Relaxed structures from a DFT study of these cases:
- trimethylaluminium adsorbed on a full inhibitor layer of bis(dimethylamino)dimethylsilane (bound by SiMe2(NMe2)2 + H* → SiC4H12N* + C2H7N; 1.8 per nm²) on amorphous Al2O3 with 7.2 OH per nm²
- the reaction O-H* + AlMe3 → O-AlMe2* + CH4 (AlMe3 = trimethylaluminium) at a full inhibitor layer of bis(dimethylamino)dimethylsilane (bound by SiMe2(NMe2)2 + H* → SiC4H12N* + C2H7N; 1.8 per nm²) on amorphous Al2O3 with 7.2 OH per nm²
- the reaction AlMe3 → AlMe2* + Me* (AlMe3 = trimethylaluminium) at a full inhibitor layer of bis(dimethylamino)dimethylsilane (bound by SiMe2(NMe2)2 + H* → SiC4H12N* + C2H7N; 1.8 per nm²) on amorphous Al2O3 with 7.2 OH per nm²
- the reaction O-[C4H12NSi]* + AlMe3 → O-AlMe2* + [C4H12NSi]Me (AlMe3 = trimethylaluminium) at a full inhibitor layer of bis(dimethylamino)dimethylsilane (bound by SiMe2(NMe2)2 + H* → SiC4H12N* + C2H7N; 1.8 per nm²) on amorphous Al2O3 with 7.2 OH per nm²
- trimethylaluminium adsorbed on a full inhibitor layer of bis(dimethylamino)dimethylsilane (bound by SiMe2(NMe2)2 + H* → SiC4H12N* + C2H7N; 1.8 per nm²), less one molecule per cell, on amorphous Al2O3 with 7.2 OH per nm²
- the reaction AlMe3 → AlMe2* + Me* (AlMe3 = trimethylaluminium) at a full inhibitor layer of bis(dimethylamino)dimethylsilane (bound by SiMe2(NMe2)2 + H* → SiC4H12N* + C2H7N; 1.8 per nm²), less one molecule per cell, on amorphous Al2O3 with 7.2 OH per nm²
- the reaction O-H* + AlMe3 → O-AlMe2* + CH4 (AlMe3 = trimethylaluminium) at a full inhibitor layer of bis(dimethylamino)dimethylsilane (bound by SiMe2(NMe2)2 + H* → SiC4H12N* + C2H7N; 1.8 per nm²), less one molecule per cell, on amorphous Al2O3 with 7.2 OH per nm²
- the reaction O-[C4H12NSi]* + AlMe3 → O-AlMe2* + [C4H12NSi]Me (AlMe3 = trimethylaluminium) at a full inhibitor layer of bis(dimethylamino)dimethylsilane (bound by SiMe2(NMe2)2 + H* → SiC4H12N* + C2H7N; 1.8 per nm²), less one molecule per cell, on amorphous Al2O3 with 7.2 OH per nm²

They can include metastable forms and reference structures, such as a clean host or a free molecule. Learned potentials proposed many of the starting structures, and made any amorphous part.

A slab (Al37C11H45N2O61Si2), relaxed in r2SCAN+rVV10 with the first 52 atoms held:
158
Lattice="10.3634 0 0 -0.0736 10.699 0 0 0 30" pbc="T T F"
H 0.559 4.656 6
H 9.607 0.713 6.199
H 5.632 10.403 6.731
O 0.467 5.129 6.829
O 9.748 10.666 6.761
H 9.216 6.821 7.071
O 5.081 10.394 7.52
H 5.85 3.325 7.611
H 1.074 0.032 7.696
O 8.667 6.339 7.703
O 9.895 2.857 7.856
O 7.309 9.059 7.923
O 7.394 1.112 8.008
O 5.21 2.731 8.013
O 2.407 3.369 8.13
Al 9.449 4.684 8.081
Al 1.776 5.05 8.104
O 2.843 6.349 8.106
Al 8.641 10.293 8.097
O 1.708 0.529 8.281
Al 1.059 2.227 8.485
Al 5.694 1.061 8.626
O 7.882 4.029 8.639
O 9.609 8.793 8.656
Al 8.473 2.212 8.85
Al 5.698 9.097 8.78
Al 8.071 7.672 8.858
O 3.776 9.044 9.201
Al 3.864 3.176 9.336
O 0.419 4.942 9.326
O 9.387 0.712 9.424
Al 3.141 7.388 9.432
O 4.031 1.361 9.509
O 6.329 7.542 9.528
Al 2.936 10.63 9.5
O 5.972 10.427 9.972
Al 6.879 4.149 10.114
O 0.801 2.328 10.245
O 5.134 4.168 10.174
Al 10.305 8.272 10.16
O 1.593 7.613 10.329
O 9.011 7.104 10.36
O 7.605 2.534 10.503
O 2.728 4.054 10.619
Al 0.226 0.58 10.739
O 4.096 6.629 10.674
Al 0.954 4.024 10.781
O 1.936 10.629 10.955
O 7.274 5.504 11.122
Al 5.875 6.843 11.183
O 9.971 9.604 11.252
Al 4.009 4.947 11.604
Al 5.9 10.116 11.637
Al 8.889 5.934 11.702
O 10.037 4.531 11.945
Al 8.019 1.811 12.084
Al 1.983 7.268 12.081
O 9.742 1.313 12.228
O 6.376 8.448 12.2
O 2.457 5.642 12.545
O 4.393 10.528 12.465
O 6.899 0.551 12.568
O 5.235 5.967 12.615
O 0.262 7.424 12.675
Al 2.561 10.379 12.723
O 4.508 3.568 12.756
Al 10.076 9.124 12.895
O 2.728 8.515 13.071
O 7.656 3.111 13.206
O 2.276 1.431 13.293
O 8.59 5.908 13.509
O 0.866 10.2 13.568
Al 0.392 1.183 13.729
Al 3.469 2.585 13.801
Al 6.006 3.338 13.763
Al 9.625 4.333 13.796
Al 7.055 8.523 13.889
Al 5.303 0.232 14.025
O 8.806 8.605 13.959
Al 2.239 5.354 14.284
Al 5.118 6.146 14.316
O 0.257 2.888 14.369
O 5.06 1.913 14.462
O 0.512 5.476 14.5
Al 9.968 7.035 14.464
H 1.211 3.242 14.658
O 2.586 3.731 14.762
O 3.479 6.543 14.848
O 6.474 7.155 14.809
O 6.576 10.018 14.794
O 3.732 10.074 14.811
O 6.047 4.721 14.89
O 9.373 0.898 14.984
Al 2.837 8.328 14.958
Al 7.628 5.645 15.089
O 1.015 7.958 15.267
O 8.629 4.13 15.384
H 3.498 10.454 15.68
Al 7.983 10.657 15.732
Al 9.115 2.488 15.847
O 8.846 6.736 15.939
H 1.768 0.342 16.234
H 0.972 7.806 16.249
H 8.555 7.604 16.314
H 2.714 1.855 16.376
O 7.653 1.551 16.59
H 4.704 2.576 16.737
O 3.181 8.499 16.683
O 8.341 9.311 16.76
C 2.3 1.007 16.927
H 2.117 5.374 16.891
H 0.351 5.414 17.032
O 10.225 2.706 17.238
H 5.669 3.964 17.2
H 3.119 0.438 17.381
H 0.027 3.643 17.399
C 5.327 2.984 17.53
H 4.294 5.758 17.536
H 8.886 9.468 17.538
C 1.291 5.602 17.567
H 5.469 10.411 17.796
Si 6.723 1.866 17.988
N 1.327 6.991 18.009
H 7.826 4.429 18.078
Si 2.922 7.758 18.09
Al 1.001 1.621 18.291
H 0.083 9.92 18.299
H 4.704 3.129 18.418
H 1.384 4.913 18.418
C 4.249 6.47 18.363
H 5.223 6.967 18.425
C 6.1 0.225 18.587
H 9.693 6.984 18.665
H 9.166 0.293 18.755
C 10.234 0.102 18.886
H 6.808 10.24 18.922
C 7.997 4.05 19.089
C 0.334 7.177 19.061
N 7.66 2.643 19.189
H 9.057 4.213 19.324
H 4.104 5.899 19.284
H 5.407 0.393 19.416
H 2.545 3.405 19.448
H 0.356 8.192 19.447
H 2.231 9.774 19.397
C 2.925 8.943 19.524
H 3.928 9.36 19.636
C 1.737 2.733 19.753
H 7.406 4.665 19.782
H 0.496 6.484 19.901
H -0.063 10.539 19.939
H 1.003 3.341 20.295
H 7.722 1.042 20.549
H 2.171 2.055 20.5
C 8.018 2.087 20.478
H 2.677 8.433 20.458
H 9.101 2.139 20.646
H 7.524 2.636 21.292

A slab (Al37C11H45N2O61Si2), relaxed in r2SCAN+rVV10 with the first 52 atoms held:
158
Lattice="10.3634 0 0 -0.0736 10.699 0 0 0 30" pbc="T T F"
H 0.559 4.656 6
H 9.607 0.713 6.199
H 5.632 10.403 6.731
O 0.467 5.129 6.829
O 9.748 10.666 6.761
H 9.216 6.821 7.071
O 5.081 10.394 7.52
H 5.85 3.325 7.611
H 1.074 0.032 7.696
O 8.667 6.339 7.703
O 9.895 2.857 7.856
O 7.309 9.059 7.923
O 7.394 1.112 8.008
O 5.21 2.731 8.013
O 2.407 3.369 8.13
Al 9.449 4.684 8.081
Al 1.776 5.05 8.104
O 2.843 6.349 8.106
Al 8.641 10.293 8.097
O 1.708 0.529 8.281
Al 1.059 2.227 8.485
Al 5.694 1.061 8.626
O 7.882 4.029 8.639
O 9.609 8.793 8.656
Al 8.473 2.212 8.85
Al 5.698 9.097 8.78
Al 8.071 7.672 8.858
O 3.776 9.044 9.201
Al 3.864 3.176 9.336
O 0.419 4.942 9.326
O 9.387 0.712 9.424
Al 3.141 7.388 9.432
O 4.031 1.361 9.509
O 6.329 7.542 9.528
Al 2.936 10.63 9.5
O 5.972 10.427 9.972
Al 6.879 4.149 10.114
O 0.801 2.328 10.245
O 5.134 4.168 10.174
Al 10.305 8.272 10.16
O 1.593 7.613 10.329
O 9.011 7.104 10.36
O 7.605 2.534 10.503
O 2.728 4.054 10.619
Al 0.226 0.58 10.739
O 4.096 6.629 10.674
Al 0.954 4.024 10.781
O 1.936 10.629 10.955
O 7.274 5.504 11.122
Al 5.875 6.843 11.183
O 9.971 9.604 11.252
Al 4.009 4.947 11.604
Al 5.905 10.118 11.637
Al 8.892 5.931 11.703
O 10.048 4.528 11.96
Al 8.019 1.812 12.085
Al 1.978 7.263 12.079
O 9.748 1.33 12.226
O 6.371 8.442 12.19
O 2.449 5.636 12.548
O 4.393 10.531 12.454
O 6.916 0.537 12.572
O 5.235 5.964 12.614
O 0.259 7.426 12.676
Al 2.556 10.386 12.73
O 4.496 3.576 12.763
Al 10.073 9.127 12.895
O 2.733 8.514 13.052
O 7.633 3.111 13.194
O 2.254 1.453 13.275
O 8.599 5.914 13.507
O 0.861 10.205 13.57
Al 0.384 1.19 13.733
Al 3.454 2.592 13.795
Al 5.996 3.332 13.766
Al 9.642 4.342 13.814
Al 7.045 8.514 13.873
Al 5.267 0.232 14.024
O 8.796 8.62 13.957
Al 2.237 5.351 14.29
Al 5.113 6.141 14.314
O 5.037 1.913 14.46
O 0.257 2.881 14.459
O 0.517 5.48 14.526
Al 9.984 7.046 14.475
H 1.235 3.247 14.717
O 2.573 3.723 14.779
O 3.475 6.535 14.839
O 6.472 7.148 14.799
O 6.52 9.987 14.788
O 3.633 10.139 14.759
O 9.329 0.91 14.94
O 6.036 4.715 14.899
Al 2.825 8.332 14.928
Al 7.625 5.646 15.07
O 1.035 7.949 15.271
O 8.621 4.137 15.366
H 3.336 10.527 15.604
Al 7.937 10.68 15.664
Al 9.115 2.496 15.83
O 8.832 6.752 15.93
H 2.171 1.535 16.207
H 1.067 7.626 16.256
H 8.529 7.614 16.292
H 1.223 10.678 16.297
O 7.501 1.578 16.439
O 3.303 8.506 16.624
H 5.145 3.59 16.783
O 8.366 9.415 16.765
C 1.848 0.728 16.877
H 4.256 2.088 17.017
H 2.743 0.24 17.282
H 1.809 5.066 17.265
H 4.086 5.507 17.307
H 9.12 9.561 17.343
O 9.88 2.521 17.445
H 0.082 5.406 17.375
C 5.009 2.743 17.452
H 7.47 4.512 17.543
Si 6.577 1.846 17.814
C 1.054 5.618 17.827
N 1.318 7.06 17.79
H 5.613 10.271 17.911
Si 2.993 7.654 17.954
H 9.107 2.637 18.094
C 4.167 6.22 18.128
H 5.186 6.62 18.122
H 9.678 7.504 18.247
Al 0.831 1.562 18.372
H 4.605 3.114 18.398
H 0.454 8.853 18.465
C 6.202 0.225 18.625
C 7.478 4.308 18.614
C 0.32 7.777 18.58
N 7.586 2.862 18.851
H 1.056 5.23 18.852
H 2.551 3.475 18.971
H 8.345 4.823 19.04
H 7.005 10.387 18.984
H 6.567 4.729 19.054
H 4.025 5.671 19.063
H 9.251 10.495 19.228
H 2.596 9.666 19.383
H 5.518 0.39 19.461
C 1.96 2.728 19.504
C 3.132 8.719 19.477
C 10.176 0.372 19.607
H 0.388 7.548 19.653
H 4.183 8.951 19.663
H 2.671 2.086 20.043
H 0.404 10.356 20.103
C 7.545 2.598 20.293
H 1.388 3.255 20.277
H 9.783 0.999 20.415
H 2.749 8.204 20.362
H 7.633 1.533 20.49
H 6.614 2.968 20.744
H 8.381 3.104 20.784

A slab (Al36C8H36N2O61Si2), relaxed in r2SCAN+rVV10 with the first 52 atoms held:
145
Lattice="10.3634 0 0 -0.0736 10.699 0 0 0 27.5" pbc="T T F"
H 0.559 4.656 6
H 9.607 0.713 6.199
H 5.632 10.403 6.731
O 0.467 5.129 6.829
O 9.748 10.666 6.761
H 9.216 6.821 7.071
O 5.081 10.394 7.52
H 5.85 3.325 7.611
H 1.074 0.032 7.696
O 8.667 6.339 7.703
O 9.895 2.857 7.856
O 7.309 9.059 7.923
O 7.394 1.112 8.008
O 5.21 2.731 8.013
O 2.407 3.369 8.13
Al 9.449 4.684 8.081
Al 1.776 5.05 8.104
O 2.843 6.349 8.106
Al 8.641 10.293 8.097
O 1.708 0.529 8.281
Al 1.059 2.227 8.485
Al 5.694 1.061 8.626
O 7.882 4.029 8.639
O 9.609 8.793 8.656
Al 8.473 2.212 8.85
Al 5.698 9.097 8.78
Al 8.071 7.672 8.858
O 3.776 9.044 9.201
Al 3.864 3.176 9.336
O 0.419 4.942 9.326
O 9.387 0.712 9.424
Al 3.141 7.388 9.432
O 4.031 1.361 9.509
O 6.329 7.542 9.528
Al 2.936 10.63 9.5
O 5.972 10.427 9.972
Al 6.879 4.149 10.114
O 0.801 2.328 10.245
O 5.134 4.168 10.174
Al 10.305 8.272 10.16
O 1.593 7.613 10.329
O 9.011 7.104 10.36
O 7.605 2.534 10.503
O 2.728 4.054 10.619
Al 0.226 0.58 10.739
O 4.096 6.629 10.674
Al 0.954 4.024 10.781
O 1.936 10.629 10.955
O 7.274 5.504 11.122
Al 5.875 6.843 11.183
O 9.971 9.604 11.252
Al 4.009 4.947 11.604
Al 5.885 10.119 11.64
Al 8.892 5.927 11.7
O 10.049 4.532 11.953
Al 8.015 1.813 12.088
Al 1.991 7.27 12.085
O 9.745 1.325 12.214
O 6.368 8.452 12.201
O 4.383 10.535 12.489
O 6.887 0.549 12.578
O 2.471 5.649 12.561
O 5.237 5.969 12.618
O 0.273 7.425 12.672
Al 2.548 10.392 12.698
O 4.509 3.567 12.756
Al 10.082 9.123 12.894
O 2.729 8.536 13.072
O 7.635 3.126 13.176
O 2.29 1.425 13.317
O 8.605 5.911 13.506
O 0.868 10.206 13.562
Al 0.385 1.192 13.722
Al 3.482 2.588 13.815
Al 6.007 3.34 13.765
Al 9.649 4.336 13.81
Al 7.063 8.518 13.886
Al 5.335 0.239 14.032
O 8.814 8.596 13.952
Al 2.253 5.352 14.304
Al 5.123 6.15 14.32
O 0.286 2.892 14.39
O 5.069 1.916 14.473
O 0.528 5.479 14.518
Al 9.977 7.031 14.458
H 1.229 3.241 14.695
O 2.62 3.736 14.788
O 6.483 7.151 14.81
O 6.601 10.004 14.808
O 9.348 0.923 14.905
O 6.039 4.719 14.905
O 3.487 6.559 14.865
Al 2.831 8.335 14.946
O 3.843 10.028 14.883
Al 7.637 5.627 15.079
O 1.025 7.944 15.267
O 8.628 4.116 15.353
Al 8.012 10.687 15.69
H 3.821 10.137 15.848
Al 9.187 2.497 15.871
O 8.847 6.732 15.935
H 1.029 7.651 16.232
H 8.551 7.597 16.295
O 7.608 1.55 16.528
O 3.165 8.549 16.691
O 8.481 9.404 16.766
H 4.478 2.128 17.028
H 5.384 3.625 16.992
O 10.245 2.484 17.23
H 1.931 5.073 17.201
H 9.326 9.509 17.21
H 0.189 5.26 17.364
H 4.174 5.637 17.376
C 5.196 2.729 17.587
H 7.688 4.418 17.837
C 1.149 5.519 17.816
N 1.297 6.975 17.899
Si 6.748 1.786 17.951
Si 2.915 7.687 18.031
H 5.693 10.23 17.966
H 9.779 2.44 18.071
C 4.19 6.336 18.214
H 5.185 6.792 18.25
H 9.623 7.27 18.326
H 4.721 3.036 18.523
C 6.351 0.124 18.678
C 0.239 7.539 18.732
H 1.2 5.043 18.807
H 0.314 8.628 18.77
C 7.798 4.138 18.887
H 7.162 10.235 18.925
N 7.749 2.69 19.039
H 4.054 5.758 19.132
H 8.766 4.528 19.22
H 2.42 9.73 19.371
H 7.008 4.645 19.463
C 2.989 8.809 19.52
H 5.739 0.246 19.576
H 4.028 9.093 19.704
H 0.283 7.17 19.768
C 8.008 2.284 20.408
H 2.616 8.32 20.422
H 7.969 1.2 20.505
H 9.004 2.616 20.725
H 7.28 2.715 21.113

A slab (Al36C8H36N2O61Si2), relaxed in r2SCAN+rVV10 with the first 52 atoms held:
145
Lattice="10.3634 0 0 -0.0736 10.699 0 0 0 27.5" pbc="T T F"
H 0.559 4.656 6
H 9.607 0.713 6.199
H 5.632 10.403 6.731
O 0.467 5.129 6.829
O 9.748 10.666 6.761
H 9.216 6.821 7.071
O 5.081 10.394 7.52
H 5.85 3.325 7.611
H 1.074 0.032 7.696
O 8.667 6.339 7.703
O 9.895 2.857 7.856
O 7.309 9.059 7.923
O 7.394 1.112 8.008
O 5.21 2.731 8.013
O 2.407 3.369 8.13
Al 9.449 4.684 8.081
Al 1.776 5.05 8.104
O 2.843 6.349 8.106
Al 8.641 10.293 8.097
O 1.708 0.529 8.281
Al 1.059 2.227 8.485
Al 5.694 1.061 8.626
O 7.882 4.029 8.639
O 9.609 8.793 8.656
Al 8.473 2.212 8.85
Al 5.698 9.097 8.78
Al 8.071 7.672 8.858
O 3.776 9.044 9.201
Al 3.864 3.176 9.336
O 0.419 4.942 9.326
O 9.387 0.712 9.424
Al 3.141 7.388 9.432
O 4.031 1.361 9.509
O 6.329 7.542 9.528
Al 2.936 10.63 9.5
O 5.972 10.427 9.972
Al 6.879 4.149 10.114
O 0.801 2.328 10.245
O 5.134 4.168 10.174
Al 10.305 8.272 10.16
O 1.593 7.613 10.329
O 9.011 7.104 10.36
O 7.605 2.534 10.503
O 2.728 4.054 10.619
Al 0.226 0.58 10.739
O 4.096 6.629 10.674
Al 0.954 4.024 10.781
O 1.936 10.629 10.955
O 7.274 5.504 11.122
Al 5.875 6.843 11.183
O 9.971 9.604 11.252
Al 4.009 4.947 11.604
Al 5.883 10.118 11.639
Al 8.891 5.932 11.701
O 10.049 4.54 11.947
Al 8.014 1.813 12.087
Al 1.991 7.267 12.086
O 9.741 1.321 12.212
O 6.37 8.453 12.201
O 4.384 10.537 12.49
O 6.878 0.555 12.578
O 2.476 5.647 12.569
O 5.234 5.972 12.619
O 0.269 7.418 12.663
Al 2.552 10.391 12.695
O 4.51 3.565 12.76
Al 10.09 9.12 12.895
O 2.723 8.534 13.075
O 7.638 3.121 13.179
O 2.305 1.422 13.332
O 8.608 5.915 13.509
O 0.873 10.214 13.547
Al 0.392 1.195 13.714
Al 3.491 2.59 13.827
Al 6.011 3.342 13.769
Al 9.656 4.344 13.801
Al 7.066 8.518 13.886
Al 5.354 0.242 14.027
O 8.816 8.6 13.951
O 0.302 2.905 14.336
Al 2.263 5.358 14.314
Al 5.128 6.154 14.323
O 5.075 1.918 14.49
O 0.538 5.485 14.524
Al 9.969 7.029 14.452
H 1.237 3.247 14.645
O 2.632 3.74 14.808
O 6.49 7.152 14.811
O 6.626 10.013 14.799
O 9.382 0.925 14.92
O 6.045 4.72 14.898
O 3.492 6.573 14.876
O 3.893 9.986 14.885
Al 2.824 8.335 14.956
Al 7.639 5.622 15.092
O 0.995 7.984 15.233
O 8.647 4.122 15.345
Al 8.036 10.677 15.688
Al 9.16 2.503 15.877
O 8.855 6.73 15.938
H 3.902 10.086 15.851
H 0.868 7.901 16.222
H 8.564 7.59 16.313
O 7.657 1.545 16.525
O 3.097 8.569 16.711
O 8.447 9.392 16.782
H 4.599 1.454 17.036
H 2.286 6.014 17.198
O 10.174 2.5 17.275
H 0.56 3.093 17.326
H 0.58 5.53 17.336
H 9.188 9.522 17.377
H 4.755 3.703 17.454
H 5.679 5.197 17.526
H 5.259 10.648 17.624
H 0.84 10.583 17.692
C 5.2 1.016 17.836
C 1.392 6.079 17.824
Si 6.864 1.832 17.985
N 1.009 7.482 18.007
C 5.47 4.26 18.06
Si 2.343 8.63 18.131
H 8.036 5.129 18.229
N 6.686 3.505 18.278
H 2.441 0.37 18.383
C 1.586 10.306 18.444
H 9.375 7.066 18.519
H 4.641 1.097 18.771
H 1.616 5.59 18.784
C 7.733 4.303 18.889
C 10.249 7.578 18.931
H 4.989 4.532 19.011
H 8.622 3.7 19.074
H 9.983 8.62 19.115
H 8.956 1.331 19.189
H 7.783 10.645 19.192
C 7.91 1.034 19.299
H 3.968 7.181 19.307
H 1.125 10.403 19.429
C 3.524 8.162 19.496
H 4.344 8.882 19.566
H 7.395 4.742 19.839
H 0.115 7.119 19.905
H 7.57 1.295 20.303
H 3.03 8.127 20.471

A slab (Al37C11H45N2O61Si2), relaxed in r2SCAN+rVV10 with the first 52 atoms held:
158
Lattice="10.3634 0 0 -0.0736 10.699 0 0 0 30" pbc="T T F"
H 0.559 4.656 6
H 9.607 0.713 6.199
H 5.632 10.403 6.731
O 0.467 5.129 6.829
O 9.748 10.666 6.761
H 9.216 6.821 7.071
O 5.081 10.394 7.52
H 5.85 3.325 7.611
H 1.074 0.032 7.696
O 8.667 6.339 7.703
O 9.895 2.857 7.856
O 7.309 9.059 7.923
O 7.394 1.112 8.008
O 5.21 2.731 8.013
O 2.407 3.369 8.13
Al 9.449 4.684 8.081
Al 1.776 5.05 8.104
O 2.843 6.349 8.106
Al 8.641 10.293 8.097
O 1.708 0.529 8.281
Al 1.059 2.227 8.485
Al 5.694 1.061 8.626
O 7.882 4.029 8.639
O 9.609 8.793 8.656
Al 8.473 2.212 8.85
Al 5.698 9.097 8.78
Al 8.071 7.672 8.858
O 3.776 9.044 9.201
Al 3.864 3.176 9.336
O 0.419 4.942 9.326
O 9.387 0.712 9.424
Al 3.141 7.388 9.432
O 4.031 1.361 9.509
O 6.329 7.542 9.528
Al 2.936 10.63 9.5
O 5.972 10.427 9.972
Al 6.879 4.149 10.114
O 0.801 2.328 10.245
O 5.134 4.168 10.174
Al 10.305 8.272 10.16
O 1.593 7.613 10.329
O 9.011 7.104 10.36
O 7.605 2.534 10.503
O 2.728 4.054 10.619
Al 0.226 0.58 10.739
O 4.096 6.629 10.674
Al 0.954 4.024 10.781
O 1.936 10.629 10.955
O 7.274 5.504 11.122
Al 5.875 6.843 11.183
O 9.971 9.604 11.252
Al 4.009 4.947 11.604
Al 5.886 10.116 11.637
Al 8.891 5.928 11.701
O 10.047 4.53 11.951
Al 8.013 1.813 12.087
Al 1.989 7.269 12.084
O 9.741 1.32 12.225
O 6.371 8.451 12.201
O 4.383 10.538 12.474
O 6.883 0.55 12.577
O 2.469 5.647 12.558
O 5.237 5.967 12.616
O 0.273 7.427 12.674
Al 2.549 10.392 12.706
O 4.51 3.566 12.751
Al 10.082 9.124 12.895
O 2.729 8.533 13.067
O 7.633 3.127 13.173
O 2.283 1.427 13.315
O 8.605 5.915 13.505
O 0.864 10.207 13.574
Al 0.377 1.19 13.738
Al 3.481 2.586 13.802
Al 6.007 3.343 13.761
Al 9.647 4.334 13.809
Al 7.065 8.52 13.885
Al 5.334 0.243 14.015
O 8.815 8.603 13.958
Al 2.252 5.352 14.3
Al 5.125 6.152 14.316
O 0.287 2.892 14.403
O 5.067 1.918 14.471
O 0.528 5.476 14.512
Al 9.986 7.035 14.467
H 1.236 3.244 14.688
O 2.62 3.732 14.78
O 6.484 7.153 14.807
O 3.817 10.045 14.848
O 6.592 10.007 14.799
O 6.041 4.722 14.9
O 3.489 6.552 14.858
Al 2.84 8.332 14.941
O 9.348 0.933 14.953
Al 7.638 5.635 15.074
O 8.624 4.121 15.348
O 1.042 7.936 15.277
Al 7.992 10.685 15.7
H 3.768 10.193 15.806
Al 9.188 2.517 15.907
O 8.85 6.732 15.935
H 1.064 7.61 16.241
H 8.556 7.595 16.304
H 2.364 1.477 16.38
O 7.54 1.547 16.523
O 3.227 8.538 16.675
O 8.419 9.385 16.769
H 4.414 2.294 16.933
H 5.389 3.746 16.915
H 2.156 5.101 17.001
H 1.412 0.219 17.199
C 2.251 0.905 17.301
H 0.409 5.11 17.26
H 9.172 9.518 17.35
O 10.002 2.552 17.386
H 4.38 5.731 17.397
H 3.154 0.338 17.523
C 5.141 2.865 17.506
H 8.032 4.37 17.74
C 1.365 5.437 17.674
N 1.388 6.896 17.831
H 5.567 10.281 17.835
Si 6.619 1.822 17.869
Si 2.966 7.684 18.017
H 2.05 1.612 18.103
C 4.312 6.41 18.248
H 5.27 6.931 18.342
H 9.71 6.984 18.313
H 4.651 3.189 18.429
C 6.096 0.206 18.611
H 1.511 4.92 18.63
C 7.637 4.207 18.743
C 0.306 7.32 18.718
H 6.631 4.628 18.821
H 0.282 8.406 18.812
Al 9.638 2.203 19.028
H 6.841 10.332 19.045
N 7.639 2.75 19.058
H 4.163 5.808 19.148
H 8.967 10.287 19.103
H 5.334 0.374 19.376
H 8.293 4.722 19.446
H 2.273 9.638 19.421
C 2.936 8.779 19.526
C 9.66 0.313 19.635
H 0.256 10.647 19.584
H 0.409 6.901 19.73
H 3.942 9.158 19.718
H -0.009 4.406 20.344
C 7.118 2.575 20.437
H 1.217 3.161 20.373
C 0.132 3.324 20.417
H 2.622 8.22 20.411
H 6.075 2.899 20.515
H 9.378 0.236 20.692
H 7.195 1.531 20.734
H 7.719 3.177 21.12
H 10.196 3.026 21.428

A slab (Al37C10H41N2O61Si2), relaxed in r2SCAN+rVV10 with the first 52 atoms held:
153
Lattice="10.3634 0 0 -0.0736 10.699 0 0 0 30" pbc="T T F"
H 0.559 4.656 6
H 9.607 0.713 6.199
H 5.632 10.403 6.731
O 0.467 5.129 6.829
O 9.748 10.666 6.761
H 9.216 6.821 7.071
O 5.081 10.394 7.52
H 5.85 3.325 7.611
H 1.074 0.032 7.696
O 8.667 6.339 7.703
O 9.895 2.857 7.856
O 7.309 9.059 7.923
O 7.394 1.112 8.008
O 5.21 2.731 8.013
O 2.407 3.369 8.13
Al 9.449 4.684 8.081
Al 1.776 5.05 8.104
O 2.843 6.349 8.106
Al 8.641 10.293 8.097
O 1.708 0.529 8.281
Al 1.059 2.227 8.485
Al 5.694 1.061 8.626
O 7.882 4.029 8.639
O 9.609 8.793 8.656
Al 8.473 2.212 8.85
Al 5.698 9.097 8.78
Al 8.071 7.672 8.858
O 3.776 9.044 9.201
Al 3.864 3.176 9.336
O 0.419 4.942 9.326
O 9.387 0.712 9.424
Al 3.141 7.388 9.432
O 4.031 1.361 9.509
O 6.329 7.542 9.528
Al 2.936 10.63 9.5
O 5.972 10.427 9.972
Al 6.879 4.149 10.114
O 0.801 2.328 10.245
O 5.134 4.168 10.174
Al 10.305 8.272 10.16
O 1.593 7.613 10.329
O 9.011 7.104 10.36
O 7.605 2.534 10.503
O 2.728 4.054 10.619
Al 0.226 0.58 10.739
O 4.096 6.629 10.674
Al 0.954 4.024 10.781
O 1.936 10.629 10.955
O 7.274 5.504 11.122
Al 5.875 6.843 11.183
O 9.971 9.604 11.252
Al 4.009 4.947 11.604
Al 5.887 10.118 11.638
Al 8.89 5.929 11.701
O 10.046 4.532 11.949
Al 8.015 1.814 12.087
Al 1.99 7.271 12.087
O 9.744 1.321 12.221
O 6.373 8.451 12.199
O 4.385 10.539 12.482
O 6.884 0.554 12.576
O 2.473 5.65 12.563
O 5.238 5.968 12.618
O 0.273 7.427 12.675
Al 2.551 10.391 12.7
O 4.511 3.565 12.755
Al 10.083 9.123 12.895
O 2.732 8.535 13.07
O 7.637 3.13 13.171
O 2.291 1.423 13.32
O 8.603 5.917 13.505
O 0.87 10.204 13.566
Al 0.387 1.188 13.729
Al 3.485 2.586 13.812
Al 6.01 3.344 13.763
Al 9.643 4.335 13.803
Al 7.066 8.516 13.884
Al 5.344 0.244 14.022
O 8.817 8.606 13.963
Al 2.252 5.354 14.306
Al 5.125 6.151 14.319
O 0.286 2.892 14.389
O 5.074 1.92 14.478
O 0.526 5.475 14.508
Al 9.984 7.032 14.468
H 1.235 3.243 14.685
O 2.617 3.733 14.781
O 6.486 7.151 14.808
O 6.606 10.007 14.795
O 9.364 0.92 14.937
O 6.04 4.721 14.906
O 3.491 6.559 14.868
Al 2.837 8.338 14.945
O 3.847 10.037 14.868
Al 7.64 5.632 15.079
O 8.625 4.115 15.345
O 1.039 7.932 15.275
Al 8.022 10.66 15.694
H 3.832 10.124 15.837
Al 9.22 2.511 15.88
O 8.853 6.727 15.937
H 1.054 7.629 16.238
H 8.567 7.591 16.314
O 7.585 1.522 16.53
O 3.188 8.576 16.685
O 8.413 9.36 16.774
H 5.373 3.649 16.941
H 2.265 5.138 16.978
H 4.414 2.187 17.081
H 0.514 5.07 17.215
O 10.096 2.565 17.323
H 4.451 5.818 17.43
H 9.059 9.52 17.467
C 5.177 2.789 17.58
C 1.453 5.419 17.65
H 8.059 4.305 17.774
H 5.544 10.26 17.839
Si 6.681 1.757 17.891
N 1.417 6.871 17.863
Si 2.957 7.722 18.037
C 4.362 6.508 18.271
H 5.299 7.07 18.346
H 9.739 6.862 18.35
H 4.743 3.146 18.519
H 0.123 10.468 18.529
C 6.15 0.132 18.608
H 1.607 4.872 18.589
C 7.717 4.112 18.791
C 0.325 7.204 18.776
H 6.712 4.522 18.929
H 0.264 8.28 18.938
Al 9.769 2.136 18.95
H 6.889 10.202 18.965
N 7.746 2.646 19.067
H 4.247 5.913 19.182
C 9.918 0.188 19.316
H 8.927 10.292 19.346
H 5.444 0.302 19.425
H 2.24 9.715 19.353
H 8.403 4.616 19.473
C 2.887 8.852 19.518
H 3.89 9.223 19.736
H 0.446 6.721 19.757
H 1.336 3.052 20.316
H -0.003 10.69 20.262
C 0.25 3.19 20.395
H 0.086 4.271 20.392
H 2.529 8.329 20.408
C 7.293 2.423 20.463
H 6.241 2.7 20.595
H 7.424 1.375 20.732
H 7.898 3.034 21.133
H 10.342 2.822 21.39
